Relaxed structures from a DFT study of an O vacancy near the interface of HfO2/SiO2 on Si(001)

They can include metastable forms and reference structures, such as a clean host or a free molecule. Learned potentials proposed many of the starting structures, and made any amorphous part.

A reaction's end (ClH5Hf33O129Si122), relaxed in r2SCAN:
290
Lattice="10.8885 0 0 0 10.8885 0 1.0762 -0.3654 37.9438" pbc="T T T"
O 2.83 2.737 0.129
O 8.289 8.122 0.178
Si 9.441 9.27 0.243
Si 4.014 3.856 0.271
Si 1.57 1.737 0.4
Si 1.979 7.046 0.358
Si 4.073 9.391 0.397
Si 7.49 1.8 0.55
Si 7.178 6.974 0.474
Si 9.156 3.582 0.585
Si 0.214 8.145 1.524
Si 2.797 0.054 1.595
Si 5.649 2.778 1.634
Si 8.46 0.021 1.695
Si 3.005 5.464 1.704
Si 5.604 8.196 1.718
Si 0.074 2.767 1.834
Si 8.279 5.387 1.778
Si 4.239 1.381 2.957
Si 9.751 6.798 2.981
Si 1.497 9.533 2.979
Si 7.002 9.577 3.023
Si 6.896 4.106 3.139
Si 1.53 4.162 3.051
Si 4.313 6.81 3.11
Si 9.754 1.299 3.176
Si 5.593 0.029 4.362
Si 2.893 2.741 4.357
Si 8.315 2.708 4.422
Si 0.179 5.492 4.421
Si 2.877 8.192 4.367
Si 8.365 8.17 4.351
Si 5.61 5.468 4.515
Si 0.222 10.838 4.476
Si 4.246 9.548 5.744
Si 1.568 1.377 5.772
Si 6.941 1.367 5.761
Si 4.211 4.086 5.783
Si 9.695 4.095 5.757
Si 7.016 6.84 5.789
Si 1.528 6.85 5.763
Si 9.694 9.503 5.778
Si 2.91 0.02 7.143
Si 8.316 -0.001 7.095
Si 5.596 2.733 7.119
Si 11.059 2.731 7.116
Si 2.864 5.473 7.115
Si 8.353 5.454 7.146
Si 5.613 8.192 7.122
Si 11.051 8.162 7.146
Si 4.272 1.384 8.505
Si 9.665 1.367 8.458
Si 1.515 4.121 8.478
Si 6.952 4.091 8.479
Si 4.233 6.818 8.478
Si 9.703 6.81 8.524
Si 1.52 9.536 8.482
Si 6.984 9.543 8.485
Si 5.646 0.018 9.846
Si 10.999 -0.018 9.811
Si 8.3 2.719 9.836
Si 2.906 2.786 9.818
Si 5.595 5.458 9.837
Si 11.052 5.447 9.88
Si 2.879 8.18 9.852
Si 8.325 8.178 9.865
Si 1.503 1.385 11.05
Si 4.262 4.122 11.245
Si 9.636 4.09 11.193
Si 1.505 6.836 11.239
Si 6.94 6.815 11.205
Si 4.291 9.539 11.176
Si 6.983 1.353 11.255
Si 9.662 9.534 11.26
Si 2.885 0.074 12.375
Si 11.02 2.663 12.427
Si 5.61 2.714 12.6
Si 2.908 5.523 12.595
Si 8.29 5.474 12.574
Si 5.638 8.196 12.603
Si 11.004 8.164 12.633
Si 8.292 -0.031 12.676
Si 1.45 4.081 13.717
Si 1.619 9.593 13.757
Si 4.188 1.336 13.866
Si 9.769 1.306 13.922
Si 6.991 4.043 13.973
Si 4.213 6.941 14.021
Si 9.547 6.867 14.023
Si 6.921 9.528 14.126
Si 2.571 2.548 15.04
Si 10.84 5.235 15.063
Si 0.545 0.184 15.192
Si 8.715 2.938 15.187
Si 5.782 5.664 15.179
Si 3.272 8.803 15.22
Si 5.032 10.479 15.201
H 7.088 6.57 15.275
O 1.531 1.42 15.619
O 9.782 4.097 15.672
Si 8.024 7.995 15.672
H 0.775 5.837 16.136
O 3.093 3.337 16.367
O 8.209 2.149 16.524
H 5.289 0.112 16.568
O 11.217 10.258 16.607
O 5.272 5.451 16.701
O 2.512 8.668 16.694
O 9.119 8.026 16.908
Cl 6.373 8.274 17.13
Si 1.326 9.381 17.566
Si 2.661 3.394 17.927
O 6.556 3.566 17.872
Si 7.922 2.708 18.017
O 10.117 5.895 18.044
O 1.137 3.977 18.071
Si 5.404 4.669 18.106
Si 9.891 7.486 18.23
O 11.312 8.254 18.297
O 9.3 3.447 18.494
O 2.765 1.922 18.565
O 3.902 4.243 18.57
Si 10.576 4.466 18.669
O 2.024 10.296 18.701
O 7.487 1.526 19
O 6.011 5.57 19.301
Si 2.141 0.796 19.528
O 9.067 7.736 19.636
O 0.642 1.327 19.899
O 6.734 10.092 20.005
O 10.795 4.69 20.244
Si 7.6 0.56 20.276
O 9.202 0.282 20.43
Si 6.429 5.179 20.818
O 3.004 0.607 20.875
Si 10.462 1.052 21.057
O 7.873 4.522 21.089
Si 9.236 7.989 21.233
Hf 6.04 8.798 21.291
O 5.316 4.15 21.436
O 6.416 6.652 21.519
O 10.389 8.966 21.611
O 7.153 1.22 21.672
O 3.291 5.76 21.664
Hf 9.759 4.464 21.844
O 10.078 2.418 21.921
O 4.19 8.234 21.888
O 9.364 6.577 22.083
O 1.589 7.705 22.142
O 7.888 8.559 22.052
O 2.878 3.149 22.173
Si 3.922 4.366 22.196
O 11.124 0.292 22.33
Si 3.051 7.189 22.368
O 5.456 10.266 22.574
Hf 3.179 1.043 22.796
Hf 0.736 9.239 23.127
O 11.329 4.825 23.156
Hf 7.615 6.636 23.336
O 2.631 9.959 23.284
Hf 6.617 0.848 23.544
O 4.938 1.956 23.58
O 1.628 1.824 23.753
O 6.504 5.007 23.823
O 3.875 4.6 23.854
Hf 10.473 1.543 23.96
O 8.448 1.984 24.023
O 8.894 4.866 23.957
O 3.379 7.207 24.044
O 5.916 7.612 24.05
Hf 4.481 9.19 24.117
Hf 1.88 3.836 24.184
Hf 10.461 6.038 24.74
O 11.499 7.829 24.658
O 10.665 10.6 24.727
O 8.762 7.455 24.791
O 6.245 10.148 24.9
Hf 7.537 3.607 25.018
Hf 5.072 5.923 24.987
O 3.742 0.347 25.058
O 11.026 3.079 25.262
O 1.409 5.484 25.479
O 6.61 1.672 25.551
Hf 4.57 2.202 25.722
O 2.748 3.017 25.909
O 5.619 4.013 25.934
Hf 2.189 7.322 26.011
O 3.744 8.779 26.023
O 6.727 6.273 26.327
O 3.79 6.027 26.51
O 8.628 9.771 26.522
O 9.814 5.995 26.613
Hf 6.846 -0.244 26.762
O 1.477 0.778 26.844
Hf 8.323 7.588 26.785
Hf 10.547 10.423 26.785
O 8.022 3.759 26.912
O 1.306 9.122 26.865
Hf 3.045 10.478 26.898
O 9.945 1.454 27.031
Hf 0.96 2.716 27.159
O 4.714 0.894 27.354
O 6.517 8.818 27.56
Hf 6.531 4.916 27.894
O 9.996 7.946 28.02
O 1.974 6.909 28.071
O 7.286 1.132 28.197
O 10.411 3.913 28.206
O 2.257 3.793 28.322
Hf 8.898 2.494 28.379
O 4.923 3.671 28.453
Hf 3.401 5.47 28.493
O 8.045 6.173 28.551
Hf 9.975 5.854 28.751
O 5.244 6.389 28.85
O 2.792 9.724 28.863
O 10.64 10.335 28.868
Hf 0.856 8.513 28.974
Hf 5.613 1.88 29.203
O 0.938 1.866 29.343
O 7.314 3.467 29.403
Hf 5.775 8.331 29.386
O 5.424 10.49 29.662
O 3.741 1.512 29.895
O 11.089 6.937 30.111
Hf 2.366 2.971 30.2
O 9.295 1.883 30.275
O 2.919 5.115 30.379
O 7.39 8.204 30.364
Hf 3.618 10.368 30.518
Hf 10.911 0.49 30.581
O 9.545 4.67 30.735
O 4.414 8.475 30.888
O 0.934 9.364 30.882
O 5.858 2.505 31.237
Hf 7.938 3.246 31.392
O 1.952 0.862 31.599
O 1.06 3.692 31.649
Si 7.717 8.401 31.933
Si 10.582 4.508 31.954
O 3.506 3.381 32.068
O 7.073 4.928 32.065
Hf 11.17 7.87 32.132
O 9.178 7.838 32.194
O 9.888 0.088 32.271
O 2.398 7.216 32.254
O 7.468 9.949 32.306
Si 4.836 2.6 32.508
Hf 2.52 5.188 32.453
O 7.815 1.705 32.621
O 11.24 5.818 32.62
O 6.505 7.588 32.75
O 3.213 9.839 32.697
Si 8.414 0.244 32.914
O 4.263 1.117 32.882
O 4.723 5.944 32.935
Si 2.748 0.477 32.988
Hf 4.058 7.955 32.954
O 9.757 3.597 33.055
Si 6.373 5.936 33.081
O 5.438 3.319 33.843
O 11.19 8.724 33.922
O 1.918 0.779 34.304
O 2.435 5.199 34.416
O 8.26 0.066 34.538
O 7.178 5.83 34.496
Si 9.972 3.441 34.717
O 3.412 7.616 34.811
O 11.497 2.885 35.057
O 8.775 2.514 35.245
O 9.247 7.466 35.23
O 3.476 2.537 35.32
O 9.629 4.915 35.273
Si 1.943 1.957 35.429
Si 5.102 2.796 35.367
Si 2.433 6.454 35.432
Si 10.743 8.139 35.35
Si 7.801 1.243 35.545
O 6.187 1.568 35.511
Si 8.474 6.059 35.46
O 11.814 6.984 35.719
O 5.423 3.803 36.612
O 10.787 9.222 36.592
O 1.84 1.269 36.893
O 2.85 5.883 36.898
O 8.142 0.782 37.046
O 7.846 5.993 36.958
H 5.796 9.598 37.13
H 10.72 3.639 37.2
O 4.063 7.892 37.869

A reaction's end (ClH5Hf33O129Si122), relaxed in r2SCAN:
290
Lattice="10.8885 0 0 0 10.8885 0 1.0762 -0.3654 37.9438" pbc="T T T"
O 2.854 2.773 0.128
O 8.316 8.156 0.174
Si 9.467 9.305 0.235
Si 4.04 3.892 0.263
Si 1.597 1.77 0.405
Si 2.011 7.085 0.358
Si 4.106 9.428 0.397
Si 7.205 7.008 0.472
Si 7.519 1.835 0.55
Si 9.189 3.619 0.583
Si 0.248 8.189 1.52
Si 2.834 0.093 1.597
Si 5.682 2.823 1.632
Si 8.497 0.06 1.695
Si 3.041 5.505 1.701
Si 5.639 8.237 1.72
Si 0.107 2.809 1.837
Si 8.316 5.428 1.776
Si 4.276 1.425 2.958
Si 9.789 6.841 2.978
Si 1.531 9.576 2.979
Si 7.039 9.618 3.025
Si 1.567 4.205 3.052
Si 6.931 4.152 3.138
Si 4.348 6.85 3.112
Si 9.788 1.342 3.178
Si 5.635 0.076 4.365
Si 2.934 2.787 4.36
Si 8.352 2.757 4.423
Si 0.22 5.54 4.422
Si 2.916 8.239 4.367
Si 8.409 8.216 4.351
Si 0.262 -0.003 4.478
Si 5.652 5.516 4.519
Si 4.287 9.596 5.745
Si 1.61 1.424 5.774
Si 6.981 1.417 5.766
Si 4.255 4.131 5.787
Si 9.736 4.145 5.758
Si 1.57 6.899 5.766
Si 7.063 6.891 5.791
Si 9.736 9.552 5.781
Si 2.955 0.071 7.148
Si 8.364 0.058 7.099
Si 0.216 2.785 7.116
Si 5.635 2.779 7.13
Si 2.916 5.529 7.117
Si 5.667 8.252 7.121
Si 8.395 5.502 7.151
Si 0.208 8.214 7.15
Si 4.31 1.432 8.523
Si 9.716 1.423 8.464
Si 6.998 4.135 8.488
Si 1.564 4.175 8.473
Si 4.302 6.869 8.473
Si 9.742 6.868 8.526
Si 1.57 9.585 8.49
Si 7.022 9.621 8.493
Si 11.057 0.044 9.819
Si 2.948 2.846 9.828
Si 8.345 2.763 9.849
Si 5.649 5.505 9.849
Si 2.962 8.239 9.841
Si 5.693 0.089 9.883
Si 11.101 5.501 9.868
Si 8.363 8.251 9.857
Si 1.555 1.447 11.073
Si 9.689 4.144 11.183
Si 1.6 6.876 11.195
Si 6.994 6.885 11.2
Si 4.348 9.59 11.211
Si 7.021 1.435 11.309
Si 4.317 4.164 11.262
Si 9.697 9.607 11.253
Si 2.974 0.169 12.402
Si 11.038 2.708 12.441
Si 8.362 5.553 12.544
Si 11.14 8.258 12.53
Si 2.954 5.555 12.598
Si 5.665 8.199 12.64
Si 8.318 0.015 12.709
Si 5.687 2.843 12.685
Si 1.517 4.085 13.717
Si 1.641 9.704 13.728
Si 4.292 1.392 13.936
Si 9.805 6.887 13.884
Si 9.729 1.418 13.957
Si 6.996 4.329 14.03
Si 4.199 6.97 14.071
Si 6.965 9.518 14.152
Si 2.608 2.556 15.069
Si 10.943 5.241 15.085
Si 0.508 0.25 15.161
Si 8.656 3.109 15.18
Si 3.238 8.847 15.2
Si 5.067 10.458 15.241
H 7.374 6.665 15.307
Si 8.317 7.922 15.382
Si 5.759 5.925 15.484
O 1.552 1.425 15.613
O 9.818 4.174 15.686
H 0.831 5.871 16.177
O 3.015 3.371 16.414
O 8.013 2.373 16.487
O 11.131 10.286 16.546
H 5.349 0.002 16.637
O 2.415 8.682 16.638
O 5.379 4.91 16.689
Cl 5.64 7.691 16.938
O 8.82 7.994 16.946
Si 1.217 9.376 17.5
Si 2.553 3.374 17.962
O 9.996 5.882 18.017
Si 7.862 2.62 18.075
O 1.034 3.968 18.083
Si 5.334 4.461 18.233
Si 9.741 7.469 18.196
O 11.156 8.246 18.165
O 6.395 3.249 18.355
O 2.634 1.876 18.539
O 9.21 3.431 18.523
O 3.786 4.191 18.665
Si 10.473 4.466 18.67
O 1.907 10.244 18.676
O 7.734 1.225 18.845
O 5.955 5.512 19.301
Si 2.029 0.743 19.504
O 8.998 7.73 19.64
O 11.41 1.253 19.874
O 6.703 9.985 19.971
Si 7.582 0.445 20.242
O 10.715 4.713 20.237
O 9.142 0.144 20.621
O 2.903 0.567 20.845
Si 6.395 5.122 20.819
Si 10.417 0.985 21.097
O 7.837 4.468 21.107
Si 9.198 7.957 21.241
Hf 6.004 8.721 21.284
O 5.28 4.099 21.445
O 7.023 1.212 21.548
O 6.388 6.597 21.517
O 10.366 8.911 21.63
O 3.259 5.715 21.672
O 10.063 2.375 21.931
Hf 9.722 4.423 21.853
O 4.153 8.186 21.889
O 9.321 6.537 22.076
O 7.851 8.518 22.065
O 2.824 3.114 22.161
Si 3.883 4.317 22.195
O 1.556 7.654 22.159
O 11.152 0.259 22.348
Si 3.019 7.141 22.378
O 5.437 10.211 22.543
Hf 3.106 1.005 22.766
Hf 0.713 9.196 23.138
O 11.298 4.796 23.159
Hf 7.587 6.597 23.339
O 2.612 9.916 23.278
Hf 6.574 0.831 23.461
O 4.879 1.902 23.534
O 1.601 1.799 23.778
O 6.473 4.966 23.825
O 3.847 4.544 23.857
Hf 10.448 1.512 23.979
O 8.411 1.94 23.976
O 8.866 4.833 23.959
O 5.887 7.575 24.046
O 3.355 7.161 24.051
Hf 4.46 9.161 24.108
Hf 1.845 3.811 24.192
Hf 10.434 6.006 24.745
O 11.473 7.797 24.673
O 10.64 10.566 24.733
O 8.738 7.423 24.787
O 6.219 10.139 24.861
Hf 7.503 3.566 25.011
Hf 5.042 5.886 24.988
O 3.705 0.315 25.053
O 10.99 3.054 25.27
O 6.57 1.653 25.496
O 1.382 5.454 25.485
Hf 4.533 2.17 25.683
O 2.716 2.993 25.919
O 5.589 3.98 25.941
Hf 2.169 7.294 26.016
O 3.721 8.753 26.015
O 6.7 6.254 26.324
O 3.767 5.998 26.514
O 8.602 9.747 26.506
O 9.788 5.973 26.616
Hf 6.824 -0.255 26.721
Hf 8.299 7.568 26.78
Hf 10.522 10.39 26.792
O 1.45 0.753 26.85
O 7.995 3.735 26.901
O 1.289 9.101 26.866
Hf 3.023 10.457 26.891
O 9.917 1.424 27.023
Hf 0.943 2.695 27.169
O 4.687 0.892 27.336
O 6.485 8.819 27.543
Hf 6.511 4.901 27.892
O 9.981 7.936 28.007
O 1.957 6.891 28.075
O 7.255 1.123 28.164
O 10.384 3.892 28.203
O 2.233 3.785 28.329
Hf 8.873 2.471 28.367
O 4.9 3.679 28.478
Hf 3.392 5.455 28.503
O 8.026 6.16 28.549
Hf 9.957 5.837 28.748
O 5.232 6.389 28.848
O 2.779 9.707 28.86
O 10.62 10.318 28.873
Hf 0.843 8.497 28.972
Hf 5.59 1.865 29.192
O 0.923 1.854 29.346
O 7.3 3.452 29.395
Hf 5.763 8.333 29.378
O 5.404 10.491 29.659
O 3.721 1.502 29.89
O 11.068 6.928 30.108
Hf 2.352 2.963 30.205
O 9.272 1.862 30.266
O 2.901 5.108 30.387
O 7.382 8.219 30.354
Hf 3.597 10.36 30.516
Hf 10.896 0.479 30.582
O 9.538 4.656 30.735
O 4.405 8.472 30.884
O 0.931 9.354 30.879
O 5.849 2.491 31.23
Hf 7.925 3.235 31.385
O 1.941 0.855 31.604
O 1.052 3.681 31.659
Si 7.711 8.403 31.926
Si 10.574 4.501 31.956
O 3.501 3.375 32.07
O 7.069 4.919 32.066
Hf 11.165 7.862 32.13
O 9.172 7.839 32.186
O 9.881 0.086 32.277
O 2.395 7.207 32.252
O 7.463 9.947 32.317
Si 4.832 2.591 32.506
Hf 2.514 5.18 32.462
O 7.809 1.704 32.625
O 11.234 5.811 32.618
O 6.501 7.583 32.737
O 3.204 9.834 32.695
Si 8.408 0.244 32.922
O 4.258 1.111 32.883
O 4.723 5.94 32.941
Hf 4.056 7.951 32.946
Si 2.743 0.472 32.992
O 9.752 3.595 33.061
Si 6.374 5.933 33.081
O 5.443 3.313 33.836
O 11.195 8.725 33.914
O 1.923 0.782 34.313
O 2.432 5.209 34.426
O 8.259 0.073 34.548
O 7.186 5.839 34.495
Si 9.976 3.448 34.721
O 3.413 7.629 34.807
O 11.501 2.891 35.059
O 9.255 7.478 35.227
O 3.483 2.549 35.319
O 8.779 2.523 35.252
O 9.634 4.924 35.275
Si 10.751 8.153 35.348
Si 1.951 1.967 35.432
Si 5.109 2.807 35.365
Si 2.438 6.47 35.435
O 6.192 1.578 35.523
Si 8.482 6.072 35.46
Si 7.806 1.253 35.555
O 11.82 6.999 35.727
O 5.437 3.827 36.599
O 10.802 9.248 36.58
O 1.858 1.29 36.903
O 2.87 5.914 36.904
O 7.861 6.02 36.962
O 8.155 0.801 37.058
H 5.83 9.636 37.13
H 10.756 3.677 37.2
O 4.099 7.928 37.864

A reaction's end (ClH5Hf33O129Si122), relaxed in r2SCAN:
290
Lattice="10.8885 0 0 0 10.8885 0 1.0762 -0.3654 37.9438" pbc="T T T"
O 2.853 2.74 0.13
O 8.316 8.122 0.178
Si 9.463 9.273 0.238
Si 4.037 3.861 0.265
Si 1.593 1.74 0.401
Si 2.006 7.054 0.357
Si 4.103 9.396 0.393
Si 7.514 1.803 0.548
Si 7.201 6.977 0.472
Si 9.184 3.586 0.581
Si 0.243 8.155 1.521
Si 2.829 0.06 1.593
Si 5.678 2.788 1.633
Si 8.49 0.027 1.694
Si 3.035 5.472 1.701
Si 5.634 8.205 1.718
Si 0.102 2.775 1.833
Si 8.31 5.392 1.773
Si 4.272 1.387 2.955
Si 1.562 4.17 3.049
Si 9.783 6.804 2.976
Si 1.53 9.541 2.977
Si 7.033 9.582 3.023
Si 6.929 4.114 3.138
Si 4.345 6.817 3.108
Si 9.785 1.306 3.174
Si 8.401 8.175 4.348
Si 5.629 0.037 4.363
Si 2.928 2.749 4.355
Si 8.35 2.718 4.421
Si 0.214 5.502 4.42
Si 2.912 8.202 4.366
Si 0.259 -0.039 4.473
Si 5.649 5.481 4.514
Si 4.282 9.557 5.747
Si 1.606 1.386 5.773
Si 6.979 1.376 5.761
Si 4.251 4.096 5.776
Si 9.733 4.104 5.758
Si 1.566 6.86 5.762
Si 7.057 6.85 5.794
Si 9.731 9.511 5.77
Si 2.949 0.033 7.147
Si 8.36 0.008 7.09
Si 0.213 2.743 7.119
Si 5.635 2.746 7.114
Si 2.91 5.485 7.11
Si 5.656 8.207 7.127
Si 11.089 8.176 7.14
Si 8.395 5.462 7.152
Si 4.314 1.402 8.506
Si 9.711 1.37 8.456
Si 1.566 4.134 8.475
Si 6.994 4.093 8.481
Si 4.282 6.823 8.477
Si 9.747 6.827 8.523
Si 1.558 9.544 8.483
Si 7.025 9.569 8.49
Si 11.047 -0.005 9.82
Si 8.339 2.708 9.834
Si 2.957 2.806 9.825
Si 5.64 5.459 9.842
Si 2.93 8.192 9.843
Si 5.694 0.056 9.855
Si 11.114 5.471 9.87
Si 8.362 8.195 9.861
Si 1.56 1.4 11.056
Si 9.691 4.096 11.145
Si 1.581 6.844 11.243
Si 6.977 6.832 11.2
Si 4.337 9.56 11.158
Si 7.02 1.379 11.301
Si 4.317 4.128 11.27
Si 9.692 9.553 11.261
Si 2.961 0.099 12.381
Si 11.061 2.688 12.403
Si 8.348 5.462 12.517
Si 2.99 5.543 12.626
Si 5.65 8.209 12.589
Si 11.075 8.192 12.598
Si 8.308 -0.045 12.709
Si 5.681 2.771 12.675
Si 1.521 4.077 13.696
Si 1.656 9.633 13.736
Si 4.276 1.323 13.911
Si 9.774 1.358 13.884
Si 9.659 6.818 13.928
Si 7.044 4.188 14.031
Si 4.297 6.957 14.075
Si 6.954 9.446 14.159
Si 2.621 2.538 15.029
Si 0.54 0.24 15.126
Si 10.923 5.219 15.059
Si 8.745 2.991 15.174
Si 3.24 8.798 15.239
Si 5.072 10.418 15.249
Si 6.108 6.013 15.276
Si 7.99 7.637 15.426
O 1.557 1.433 15.605
O 9.863 4.097 15.679
H 0.823 5.864 16.133
O 3.107 3.354 16.355
O 8.224 2.191 16.506
O 11.112 10.316 16.513
H 5.371 -0.019 16.637
O 2.383 8.691 16.669
O 5.433 5.658 16.759
O 8.621 7.835 16.964
Si 1.17 9.418 17.499
Si 2.664 3.402 17.911
O 6.619 3.639 17.877
Si 7.971 2.735 18.007
Si 5.423 4.673 18.011
O 10.071 5.902 18.017
O 1.168 4.036 18.086
O 11.04 8.323 18.119
Si 9.668 7.465 18.169
O 9.35 3.448 18.485
O 3.944 4.258 18.506
O 2.758 1.931 18.551
Si 10.589 4.506 18.671
O 1.842 10.326 18.66
O 7.487 1.597 19.005
Cl 4.842 8.127 19.039
O 5.999 5.573 19.324
H 5.609 6.541 19.288
Si 2.087 0.807 19.503
O 8.936 7.72 19.62
O 0.635 1.427 19.913
O 6.761 10.21 20.051
O 10.775 4.745 20.246
Si 7.609 0.659 20.307
O 9.207 0.368 20.432
O 2.957 0.569 20.836
Si 6.416 5.111 20.936
Si 10.468 1.112 21.072
O 7.853 4.448 21.056
Si 9.124 7.995 21.215
Hf 5.906 8.843 21.161
O 5.253 4.089 21.404
O 6.336 6.6 21.537
O 10.29 8.951 21.618
O 7.154 1.331 21.692
O 3.3 5.774 21.669
Hf 9.755 4.501 21.861
O 10.091 2.46 21.96
O 7.754 8.537 21.999
O 2.817 3.141 22.14
O 9.266 6.578 22.057
O 1.567 7.71 22.132
O 4.181 8.249 22.094
Si 3.867 4.346 22.193
O 11.102 0.294 22.318
Si 3.014 7.174 22.423
O 5.305 10.37 22.526
Hf 3.164 1.001 22.77
Hf 0.677 9.228 23.117
O 11.317 4.856 23.161
O 2.555 9.966 23.31
Hf 7.554 6.683 23.365
Hf 6.553 0.861 23.518
O 4.884 1.987 23.58
O 1.62 1.805 23.761
O 3.838 4.57 23.847
O 6.476 5.003 23.793
Hf 10.453 1.532 23.974
O 8.432 1.983 24.042
O 8.868 4.875 23.954
O 3.313 7.146 24.093
O 5.875 7.591 24.13
Hf 4.461 9.187 24.099
Hf 1.845 3.814 24.191
O 11.469 7.812 24.654
O 10.629 10.577 24.719
Hf 10.43 6.029 24.764
O 8.741 7.463 24.804
O 6.26 10.125 24.836
Hf 7.516 3.602 25.008
Hf 5.034 5.891 24.998
O 3.749 0.328 25.053
O 11 3.074 25.26
O 6.569 1.654 25.532
O 1.369 5.463 25.507
Hf 4.536 2.192 25.715
O 2.716 3.014 25.919
O 5.595 3.996 25.92
Hf 2.163 7.306 26.011
O 3.71 8.769 26.012
O 6.718 6.238 26.328
O 3.767 6.006 26.525
O 8.603 9.758 26.528
O 9.771 5.979 26.628
Hf 6.818 -0.254 26.72
O 1.455 0.765 26.83
Hf 8.292 7.577 26.799
Hf 10.525 10.408 26.781
O 7.994 3.734 26.907
O 1.275 9.104 26.866
Hf 3.023 10.461 26.889
O 9.929 1.441 27.02
Hf 0.941 2.706 27.166
O 4.688 0.878 27.351
O 6.48 8.811 27.541
Hf 6.512 4.897 27.899
O 9.968 7.928 28.03
O 1.961 6.903 28.084
O 7.263 1.109 28.173
O 10.383 3.895 28.207
O 2.233 3.787 28.333
Hf 8.872 2.469 28.368
O 4.904 3.652 28.449
Hf 3.382 5.463 28.503
O 8.016 6.156 28.568
Hf 9.947 5.835 28.762
O 5.228 6.378 28.854
O 2.772 9.715 28.855
O 10.619 10.323 28.865
Hf 0.835 8.497 28.971
Hf 5.594 1.854 29.194
O 0.926 1.851 29.342
O 7.297 3.444 29.399
Hf 5.758 8.326 29.378
O 5.404 10.48 29.665
O 3.723 1.497 29.896
O 11.071 6.921 30.114
Hf 2.353 2.957 30.205
O 9.275 1.862 30.268
O 2.912 5.097 30.392
O 7.376 8.212 30.355
Hf 3.594 10.354 30.514
Hf 10.895 0.476 30.577
O 9.532 4.652 30.741
O 4.396 8.461 30.88
O 0.923 9.35 30.878
O 5.846 2.486 31.233
Hf 7.922 3.227 31.387
O 1.939 0.848 31.602
O 1.048 3.677 31.654
Si 7.707 8.394 31.926
Si 10.571 4.493 31.959
O 3.494 3.362 32.078
O 7.065 4.911 32.067
Hf 11.161 7.854 32.128
O 9.167 7.829 32.186
O 9.878 0.076 32.271
O 2.389 7.198 32.254
O 7.457 9.938 32.315
Si 4.828 2.581 32.508
Hf 2.509 5.17 32.461
O 7.806 1.693 32.625
O 11.229 5.803 32.624
O 6.496 7.575 32.738
O 3.199 9.824 32.694
Si 8.406 0.233 32.918
O 4.256 1.099 32.884
O 4.718 5.93 32.941
Hf 4.05 7.941 32.945
Si 2.74 0.462 32.989
O 9.752 3.582 33.062
Si 6.369 5.924 33.08
O 5.44 3.3 33.839
O 11.19 8.712 33.917
O 1.918 0.768 34.31
O 2.43 5.191 34.424
O 8.26 0.057 34.544
O 7.181 5.827 34.495
Si 9.973 3.432 34.721
O 3.41 7.613 34.807
O 11.499 2.876 35.062
O 9.251 7.461 35.23
O 3.48 2.531 35.322
O 8.778 2.506 35.254
O 9.63 4.907 35.276
Si 10.748 8.134 35.348
Si 1.948 1.95 35.432
Si 5.107 2.788 35.366
Si 2.435 6.452 35.434
O 6.19 1.559 35.521
Si 8.478 6.054 35.459
Si 7.804 1.234 35.552
O 11.817 6.981 35.727
O 5.435 3.802 36.604
O 10.797 9.225 36.586
O 1.854 1.267 36.9
O 2.864 5.889 36.901
O 7.855 5.995 36.96
O 8.151 0.775 37.054
H 5.826 9.603 37.126
H 10.75 3.645 37.198
O 4.095 7.896 37.865
